Relaxed structures from a DFT study of B on C's site in SiC (P63mc); 4H polytype, on the quasi-cubic site of C

They can include metastable forms, forms that only their symmetry keeps from distorting, and reference structures, such as a clean host or a free molecule. Many lattices were held, and may come from another functional. Learned potentials proposed many of the starting structures, and made any amorphous part.

A supercell with the defect (1 B, 79 C and 80 Si atoms, charge +1, net moment 2 μB), relaxed in HSE06:
160
Lattice="-6.1558 10.6622 0 7.6948 -2.6655 -10.0772 -12.3116 -5.3311 0" pbc="T T T"
C -6.163 -5.329 -8.193
C -3.065 -5.324 -8.189
C -7.699 -2.667 -8.192
C -4.615 -2.664 -8.189
C -1.534 -2.663 -8.19
C 1.538 -2.664 -8.191
C 4.609 -2.659 -8.195
C -9.238 -0.008 -8.193
C -6.156 0.002 -8.188
C -3.077 0.001 -8.189
C 0.001 0 -8.19
C 3.079 0 -8.188
B -10.771 2.668 -8.245
C -7.682 2.674 -8.188
C -4.613 2.669 -8.189
C -1.538 2.665 -8.191
C 1.539 2.665 -8.188
C -6.153 5.333 -8.187
C -3.077 5.333 -8.19
C 0.001 5.321 -8.195
Si -0.001 -3.555 -7.556
Si -3.074 -3.538 -7.552
Si -4.615 -0.886 -7.556
Si -1.539 -0.885 -7.559
Si 1.537 -0.888 -7.559
Si -3.079 1.775 -7.556
Si 0 1.775 -7.559
Si 3.074 1.774 -7.556
Si -4.619 4.443 -7.555
Si -1.553 4.432 -7.555
Si -3.094 7.102 -7.555
Si -4.608 -6.136 -7.492
Si -6.152 -3.538 -7.547
Si -7.681 -0.893 -7.547
Si 4.61 -0.887 -7.549
Si -9.16 1.743 -7.493
Si -6.141 1.774 -7.55
Si -7.688 4.447 -7.546
Si 1.536 4.435 -7.549
Si -0.078 7.064 -7.507
C -7.694 -6.22 -5.659
C -9.235 -3.554 -5.663
C -6.158 -3.552 -5.659
C -3.081 -3.553 -5.663
C -10.774 -0.886 -5.659
C -7.696 -0.889 -5.659
C -4.622 -0.89 -5.665
C -1.542 -0.888 -5.668
C 1.538 -0.889 -5.667
C -6.154 1.778 -5.659
C -3.08 1.777 -5.665
C -0.001 1.778 -5.667
C -7.695 4.443 -5.654
C -4.617 4.443 -5.662
C -1.541 4.443 -5.665
C -6.157 7.108 -5.664
C -3.078 7.108 -5.665
C -12.327 1.769 -5.638
C -9.217 1.769 -5.629
C -10.772 4.463 -5.628
Si -6.166 -5.323 -5.019
Si -7.7 -2.667 -5.034
Si -4.618 -2.663 -5.035
Si -1.539 -2.663 -5.044
Si -12.313 -0.011 -5.023
Si -9.233 -0.011 -5.019
Si -6.155 0.001 -5.034
Si -3.081 -0.001 -5.046
Si -0.001 0 -5.047
Si 3.076 0 -5.042
Si -13.861 2.671 -5.024
Si -10.772 2.667 -5.03
Si -7.681 2.672 -5.018
Si -4.612 2.668 -5.036
Si -1.538 2.666 -5.045
Si 1.537 2.665 -5.042
Si -9.222 5.341 -5.018
Si -6.152 5.335 -5.035
Si -3.077 5.332 -5.036
Si -4.617 7.998 -5.045
C -9.231 -5.333 -3.157
C -10.773 -2.662 -3.157
C -3.084 -0.003 -3.162
C -0.001 -0.001 -3.161
C -1.539 2.67 -3.161
C -7.7 7.993 -3.161
C -4.612 7.994 -3.16
C -7.696 -2.666 -3.147
C -4.619 -2.666 -3.148
C -12.312 -0.002 -3.142
C -9.234 -0.003 -3.139
C -6.157 -0.001 -3.148
C -13.852 2.667 -3.141
C -10.773 2.666 -3.147
C -7.691 2.668 -3.138
C -4.616 2.666 -3.148
C -12.315 5.333 -3.138
C -9.231 5.333 -3.138
C -6.154 5.332 -3.147
C -3.076 5.331 -3.149
Si -10.766 -4.439 -2.543
Si -7.698 -4.441 -2.515
Si -12.311 -1.781 -2.521
Si -9.234 -1.78 -2.515
Si -6.156 -1.777 -2.518
Si -3.078 -1.776 -2.527
Si -13.851 0.888 -2.517
Si -10.772 0.888 -2.514
Si -7.692 0.888 -2.515
Si -4.617 0.889 -2.522
Si -1.548 0.893 -2.549
Si -15.392 3.556 -2.522
Si -12.312 3.555 -2.514
Si -9.231 3.555 -2.513
Si -6.15 3.557 -2.514
Si -3.076 3.554 -2.522
Si -10.772 6.222 -2.515
Si -7.691 6.221 -2.518
Si -4.614 6.221 -2.522
Si -6.156 8.875 -2.548
C -10.758 -4.435 -0.659
C -1.558 0.898 -0.667
C -6.156 8.863 -0.666
C -12.31 -1.779 -0.624
C -9.234 -1.779 -0.62
C -6.156 -1.778 -0.622
C -13.849 0.889 -0.621
C -10.772 0.889 -0.62
C -7.694 0.888 -0.621
C -4.617 0.888 -0.625
C -15.39 3.555 -0.624
C -12.311 3.554 -0.62
C -9.233 3.553 -0.621
C -6.152 3.555 -0.62
C -3.075 3.554 -0.624
C -13.852 6.219 -0.62
C -10.772 6.22 -0.621
C -7.693 6.219 -0.622
C -4.614 6.22 -0.624
C -9.233 8.885 -0.628
Si -0.009 -0.006 -0.1
Si -10.776 -2.671 -0.01
Si -7.697 -2.667 -0.001
Si -12.311 -0.001 -0.004
Si -9.234 -0.001 -0.003
Si -6.157 -0.002 -0.004
Si -3.077 -0.001 -0.016
Si -13.851 2.666 -0.004
Si -10.773 2.665 -0.001
Si -7.694 2.665 -0.002
Si -4.615 2.664 -0.003
Si -1.537 2.66 -0.015
Si -15.396 5.33 -0.009
Si -12.313 5.331 -0.003
Si -9.235 5.33 -0.004
Si -6.154 5.332 -0.002
Si -3.077 5.33 -0.008
Si -10.774 7.996 -0.005
Si -7.695 7.998 -0.015
Si -4.619 7.999 -0.015

A supercell with the defect (1 B, 79 C and 80 Si atoms, charge +1), relaxed in HSE06:
160
Lattice="-6.1558 10.6622 0 7.6948 -2.6655 -10.0772 -12.3116 -5.3311 0" pbc="T T T"
C -6.156 -5.371 -8.202
C -3.062 -5.346 -8.195
C -7.7 -2.672 -8.194
C -4.614 -2.676 -8.192
C -1.541 -2.669 -8.191
C 1.521 -2.662 -8.19
C 4.563 -2.666 -8.19
C -9.246 0.007 -8.194
C -6.149 0 -8.187
C -3.076 -0.004 -8.189
C -0.001 0.003 -8.189
C 3.075 0.005 -8.188
B -10.792 2.538 -8.248
C -7.642 2.671 -8.185
C -4.598 2.666 -8.188
C -1.537 2.662 -8.19
C 1.539 2.677 -8.185
C -6.149 5.334 -8.188
C -3.084 5.332 -8.189
C -0.017 5.315 -8.193
Si -0.004 -3.553 -7.557
Si -3.071 -3.54 -7.553
Si -4.611 -0.889 -7.557
Si -1.539 -0.886 -7.559
Si 1.532 -0.888 -7.56
Si -6.12 1.779 -7.551
Si -3.07 1.775 -7.558
Si -0.001 1.782 -7.559
Si 3.068 1.779 -7.554
Si -4.613 4.441 -7.556
Si -1.555 4.436 -7.556
Si -3.11 7.107 -7.557
Si -4.588 -6.116 -7.494
Si -6.146 -3.54 -7.544
Si -7.675 -0.879 -7.543
Si 4.594 -0.901 -7.549
Si -9.133 1.807 -7.49
Si -7.666 4.443 -7.546
Si 1.526 4.457 -7.547
Si -0.091 7.1 -7.517
C -7.701 -6.225 -5.66
C -9.238 -3.553 -5.663
C -6.158 -3.561 -5.663
C -3.081 -3.562 -5.665
C -10.777 -0.878 -5.658
C -7.693 -0.891 -5.659
C -4.62 -0.897 -5.666
C -1.542 -0.891 -5.668
C 1.535 -0.889 -5.666
C -6.147 1.774 -5.658
C -3.078 1.773 -5.665
C -0.002 1.78 -5.667
C -7.688 4.438 -5.655
C -4.618 4.44 -5.661
C -1.546 4.442 -5.663
C -6.16 7.106 -5.663
C -3.088 7.106 -5.662
C -12.34 1.77 -5.629
C -9.205 1.774 -5.624
C -10.768 4.447 -5.649
Si -6.175 -5.336 -5.026
Si -7.702 -2.669 -5.035
Si -4.617 -2.669 -5.034
Si -1.538 -2.666 -5.044
Si -9.233 -0.008 -5.023
Si -6.151 -0.001 -5.033
Si -3.08 -0.003 -5.045
Si -0.002 0.002 -5.048
Si 3.072 0 -5.042
Si -10.779 2.645 -5.033
Si -7.674 2.667 -5.012
Si -4.61 2.666 -5.035
Si -1.541 2.667 -5.045
Si 1.535 2.671 -5.044
Si -9.214 5.331 -5.022
Si -6.148 5.333 -5.034
Si -3.081 5.332 -5.037
Si -0.011 5.326 -5.026
Si -4.621 7.998 -5.043
Si -1.557 7.993 -5.02
C -9.23 -5.331 -3.158
C -10.772 -2.659 -3.159
C -3.086 -0.003 -3.162
C -0.002 0.003 -3.16
C -1.54 2.671 -3.159
C -7.702 7.995 -3.158
C -4.615 7.998 -3.156
C -7.694 -2.667 -3.15
C -4.619 -2.668 -3.15
C -12.314 -0.003 -3.141
C -9.232 -0.002 -3.141
C -6.156 -0.001 -3.148
C -13.857 2.668 -3.137
C -10.772 2.664 -3.149
C -7.686 2.669 -3.133
C -4.615 2.667 -3.147
C -12.311 5.328 -3.146
C -9.232 5.329 -3.143
C -6.154 5.334 -3.146
C -3.079 5.333 -3.147
Si -10.764 -4.436 -2.544
Si -7.695 -4.442 -2.518
Si -12.311 -1.779 -2.524
Si -9.232 -1.779 -2.518
Si -6.155 -1.776 -2.519
Si -3.079 -1.775 -2.524
Si -13.852 0.889 -2.516
Si -10.773 0.885 -2.516
Si -7.691 0.889 -2.514
Si -4.617 0.89 -2.521
Si -1.551 0.893 -2.548
Si -15.393 3.559 -2.518
Si -12.313 3.551 -2.515
Si -9.23 3.552 -2.514
Si -6.149 3.559 -2.511
Si -3.077 3.556 -2.523
Si -10.771 6.22 -2.518
Si -7.691 6.223 -2.518
Si -4.616 6.224 -2.52
Si -6.158 8.882 -2.546
C -10.754 -4.434 -0.662
C -1.561 0.897 -0.666
C -6.159 8.867 -0.657
C -12.309 -1.78 -0.625
C -9.231 -1.777 -0.622
C -6.155 -1.775 -0.624
C -13.848 0.889 -0.62
C -10.772 0.888 -0.622
C -7.695 0.891 -0.621
C -4.621 0.892 -0.625
C -15.388 3.559 -0.621
C -12.309 3.554 -0.621
C -9.233 3.555 -0.621
C -6.152 3.561 -0.617
C -3.076 3.557 -0.623
C -13.845 6.22 -0.623
C -10.77 6.221 -0.624
C -7.694 6.223 -0.623
C -4.614 6.226 -0.621
C -9.236 8.888 -0.627
Si -0.004 0.018 -0.096
Si -10.77 -2.672 -0.021
Si -7.692 -2.666 -0.003
Si -12.311 -0.003 -0.009
Si -9.234 -0.001 -0.005
Si -6.16 0.001 -0.002
Si -3.085 0.001 -0.007
Si -13.849 2.667 -0.004
Si -10.772 2.665 -0.002
Si -7.695 2.668 -0.002
Si -4.617 2.667 -0.002
Si -1.537 2.659 -0.027
Si -15.386 5.334 -0.006
Si -12.307 5.331 -0.002
Si -9.234 5.332 -0.002
Si -6.156 5.338 0.001
Si -3.076 5.333 -0.011
Si -10.775 7.997 -0.003
Si -7.7 8.004 -0.006
Si -4.619 8.009 -0.013
